Relaxed surfaces of GeAsSe (P-3m1)

Miller indices refer to the conventional cell with roughly a = 3.8 Å, c = 11.0 Å. A slab's termination, or an adsorbate's site, needn't be the most stable one. Unless it was free, the lattice is the bulk crystal's, which may come from another functional.

A (0001) slab (2 As, 2 Ge and 2 Se atoms), relaxed in r2SCAN+rVV10:
6
Lattice="3.777 0 0 -1.8885 3.2709 0 0 0 21.8803" pbc="T T F"
Se 0 2.181 6.942
Ge 0 0 8.272
As 1.888 1.09 10.299
As 0 2.181 11.582
Ge 0 0 13.609
Se 1.888 1.09 14.938
